Relaxed point defects in PtTh2N2 (P-3m1)

Each is one defect in a periodic cell, named by the atoms that it adds and removes. Nearby atoms may have rearranged, and its site needn't be the most stable one. Unless it was free, the lattice is the bulk crystal's, which may come from another functional.

One N vacancy (N23Pt12Th24), relaxed in r2SCAN:
59
Lattice="8.0349 0 -7.041 -4.0175 6.9584 -7.041 4.0175 6.9584 7.041" pbc="T T T"
N 1.952 5.798 -9.639
N 6.06 5.782 -9.638
Th 3.999 4.674 -9.055
Th 1.861 8.038 -8.989
Th 6.169 8.03 -8.989
Pt 4.026 7.102 -7.105
Pt 2.129 10.359 -7.105
Pt 5.898 10.373 -7.105
Pt 2.032 3.488 -7.015
Pt 6.01 3.505 -7.021
Pt -0.075 6.951 -7.005
Pt 8.021 13.89 -7.021
Th 8.035 2.319 -5.178
Th 4.036 2.324 -4.95
Th -2.022 5.812 -4.95
Th 2.032 5.795 -4.996
Th 6.047 5.8 -4.968
Th -0.009 9.26 -4.968
Th 4.017 9.278 -4.978
Th 8.026 9.3 -4.996
Th 6.015 12.774 -4.968
N 0.01 4.648 -4.41
N 4.071 4.631 -4.383
N 2.008 8.104 -4.408
N 6.038 8.125 -4.408
N 4.006 11.605 -4.408
N 8.015 11.648 -4.383
N 6.142 1.232 -4.28
N 8.04 4.502 -4.28
N -2.129 8.182 -4.28
N 0 2.319 -2.634
N 3.986 2.299 -2.597
N 2.053 5.774 -2.624
N 6.054 5.849 -2.598
N 10.041 5.836 -2.597
N 0.029 9.229 -2.598
N 4.017 9.278 -2.605
N 8.034 9.329 -2.624
N 1.965 12.731 -2.624
Th 1.975 1.136 -2.044
Th 0.037 4.622 -2.044
Th 4.057 4.637 -2.014
Th 2.039 8.09 -2.023
Th 6.036 8.159 -2.023
Th 10.039 8.159 -2.044
Th -0.021 11.564 -2.014
Th 3.978 11.586 -2.023
Th 8.039 4.807 -1.948
Pt 2.039 3.481 0.02
Pt 0.044 6.897 0.036
Pt 4.013 6.933 0.026
Pt 8.066 7.027 0.036
Pt 1.989 10.454 0.026
Th 6.011 5.78 2.045
Th 4.017 9.278 2.034
Th 2.004 5.781 2.091
N 1.996 8.123 2.631
N 6.029 8.105 2.631
N 3.984 4.597 2.658
